Relaxed crystal structures

Na4RhH4 (I4/m), relaxed in r2SCAN+rVV10:
{"group": "I4/m", "cell": {"a": 7.079, "c": 4.776}, "sites": [["Rh", "2a", 0, 0, 0], ["Na", "8h", 0.2274, 0.3871, 0], ["H", "8h", 0.2341, 0.0548, 0]]}

Li4RhH4 (I4/m), relaxed in r2SCAN+rVV10:
{"group": "I4/m", "cell": {"a": 6.229, "c": 4.057}, "sites": [["Rh", "2a", 0, 0, 0], ["Li", "8h", 0.2196, 0.3862, 0], ["H", "8h", 0.2652, 0.0656, 0]]}

Li4IrH4 (I4/m), relaxed in r2SCAN+rVV10:
{"group": "I4/m", "cell": {"a": 6.177, "c": 4.202}, "sites": [["Ir", "2a", 0, 0, 0], ["Li", "8h", 0.2285, 0.3838, 0], ["H", "8h", 0.2664, 0.0619, 0]]}

Li4PtH4 (I4/m), relaxed in r2SCAN+rVV10:
{"group": "I4/m", "cell": {"a": 6.208, "c": 4.227}, "sites": [["Pt", "2a", 0, 0, 0], ["Li", "8h", 0.2155, 0.3889, 0], ["H", "8h", 0.2677, 0.0727, 0]]}

Na4PtH4 (I4/m), relaxed in r2SCAN+rVV10:
{"group": "I4/m", "cell": {"a": 7.276, "c": 4.833}, "sites": [["Pt", "2a", 0, 0, 0], ["Na", "8h", 0.2222, 0.3885, 0], ["H", "8h", 0.2238, 0.0588, 0]]}

Li4CoH4 (I4/m), relaxed in r2SCAN+rVV10:
{"group": "I4/m", "cell": {"a": 6.141, "c": 3.877}, "sites": [["Co", "2a", 0, 0, 0], ["Li", "8h", 0.2102, 0.3845, 0], ["H", "8h", 0.2615, 0.0725, 0]]}

RbPt4Si4 (I4/m), relaxed in r2SCAN+rVV10:
{"group": "I4/m", "cell": {"a": 8.455, "c": 4.58}, "sites": [["Rb", "2a", 0, 0, 0], ["Pt", "8h", 0.1817, 0.3328, 0], ["Si", "8h", 0.3886, 0.1166, 0]]}

CsPt4Si4 (I4/m), relaxed in r2SCAN+rVV10:
{"group": "I4/m", "cell": {"a": 8.566, "c": 4.568}, "sites": [["Cs", "2a", 0, 0, 0], ["Pt", "8h", 0.1809, 0.3333, 0], ["Si", "8h", 0.3917, 0.1199, 0]]}
